Relaxed surfaces of Sc3Pt2In3 (P-62m)

Miller indices refer to the conventional cell with roughly a = 7.5 Å, c = 3.3 Å. A slab's termination, or an adsorbate's site, needn't be the most stable one. Unless it was free, the lattice is the bulk crystal's, which may come from another functional.

A (11-21) slab (9 In, 6 Pt and 9 Sc atoms), relaxed in RPBE with the first 8 atoms held:
24
Lattice="8.3198 0 0 -2.0701 8.0582 0 0 0 21.3171" pbc="T T F"
In 3.349 4.319 9.984
Sc 1.461 1.884 10.461
In 6.813 0.567 10.74
In -1.146 6.74 10.74
Sc 6.318 3.62 11.135
Sc 1.934 7.02 11.135
Pt 4.16 1.788 11.333
Pt 0.697 4.474 11.333
In 1.993 2.57 7.522
Sc 0.087 0.112 8.117
In 5.813 4.972 8.17
In 3.369 6.868 8.17
Sc 4.923 1.81 8.647
Sc 0.528 5.218 8.647
Pt 7.627 2.682 8.762
Pt 0.7 8.055 8.762
Sc 2.917 3.761 12.976
In 4.861 6.268 13.097
In 2.262 0.513 13.408
In -0.066 2.318 13.408
Sc 5.382 0.925 13.523
Sc -0.443 5.443 13.523
Pt 5.74 3.66 13.684
Pt 2.116 6.47 13.684

A (11-21) slab (9 In, 6 Pt and 9 Sc atoms), relaxed in RPBE with the first 14 atoms held:
24
Lattice="8.3198 0 0 -2.0701 8.0582 0 0 0 21.3171" pbc="T T F"
Pt 5.74 3.66 6.383
Pt 2.116 6.47 6.383
Sc 5.382 0.925 6.544
Sc -0.443 5.443 6.544
In 2.262 0.513 6.659
In -0.066 2.318 6.659
In 4.861 6.268 6.97
Sc 2.917 3.761 7.091
Pt 4.16 1.788 8.734
Pt 0.697 4.474 8.734
Sc 6.318 3.62 8.932
Sc 1.934 7.02 8.932
In 6.813 0.567 9.328
In -1.146 6.74 9.328
Sc 1.441 1.858 9.524
In 3.39 4.372 10.166
Pt 2.782 0.019 11.289
Pt -0.673 2.699 11.289
Sc 4.945 1.832 11.42
Sc 0.544 5.245 11.42
Sc 0.101 0.131 11.944
In 5.854 4.994 11.919
In 3.38 6.913 11.919
In 1.999 2.577 12.492

A (11-21) slab with O added as an adsorbate (9 In, 1 O, 6 Pt and 9 Sc atoms), relaxed in RPBE with the first 10 atoms held:
25
Lattice="8.3198 0 0 -2.0701 8.0582 0 0 0 21.3171" pbc="T T F"
In 1.993 2.57 6.272
Sc 0.087 0.112 6.867
In 5.813 4.972 6.92
In 3.369 6.868 6.92
Sc 4.923 1.81 7.397
Sc 0.528 5.218 7.397
Pt 7.627 2.682 7.512
Pt 0.7 8.055 7.512
In 3.349 4.319 8.734
Sc 1.461 1.884 9.211
In 6.787 0.476 9.456
In -1.166 6.736 9.581
Sc 6.345 3.587 9.906
Sc 1.911 7.049 9.913
Pt 4.107 1.817 10.009
Pt 0.678 4.41 9.955
Sc 2.711 3.785 11.945
In 4.937 6.291 11.973
In 2.208 0.4 12.101
In -0.178 2.073 12.094
Sc 5.299 1.012 12.234
Pt 5.75 3.691 12.426
Sc -0.164 5.189 12.432
Pt 2.256 6.681 12.501
O 1.272 4.138 13.205

A (11-21) slab with O added as an adsorbate (9 In, 1 O, 6 Pt and 9 Sc atoms), relaxed in RPBE with the first 14 atoms held:
25
Lattice="8.3198 0 0 -2.0701 8.0582 0 0 0 21.3171" pbc="T T F"
Pt 5.74 3.66 6.383
Pt 2.116 6.47 6.383
Sc 5.382 0.925 6.544
Sc -0.443 5.443 6.544
In 2.262 0.513 6.659
In -0.066 2.318 6.659
In 4.861 6.268 6.97
Sc 2.917 3.761 7.091
Pt 4.16 1.788 8.734
Pt 0.697 4.474 8.734
Sc 6.318 3.62 8.932
Sc 1.934 7.02 8.932
In 6.813 0.567 9.328
In -1.146 6.74 9.328
Sc 1.401 1.863 9.522
In 3.352 4.405 10.088
Pt 2.865 0.148 11.183
Pt -0.652 2.728 11.259
Sc 5.01 1.819 11.44
Sc 0.3 5.376 11.652
In 3.378 6.858 11.878
Sc -1.844 7.88 12.075
In 1.982 2.611 12.456
In 5.507 4.572 12.58
O -1.135 6.188 12.762

A (11-21) slab (9 In, 6 Pt and 9 Sc atoms), relaxed in RPBE with the first 10 atoms held:
24
Lattice="8.3198 0 0 -2.0701 8.0582 0 0 0 21.3171" pbc="T T F"
In 1.993 2.57 6.272
Sc 0.087 0.112 6.867
In 5.813 4.972 6.92
In 3.369 6.868 6.92
Sc 4.923 1.81 7.397
Sc 0.528 5.218 7.397
Pt 7.627 2.682 7.512
Pt 0.7 8.055 7.512
In 3.349 4.319 8.734
Sc 1.461 1.884 9.211
In 6.809 0.512 9.519
In -1.201 6.723 9.516
Sc 6.349 3.595 9.911
Sc 1.902 7.046 9.91
Pt 4.12 1.799 10.055
Pt 0.717 4.442 10.055
Sc 2.924 3.774 11.733
In 4.893 6.313 12.007
In 2.247 0.514 12.178
In -0.066 2.317 12.181
Sc 5.355 0.956 12.267
Sc -0.413 5.431 12.267
Pt 5.741 3.673 12.454
Pt 2.123 6.482 12.452
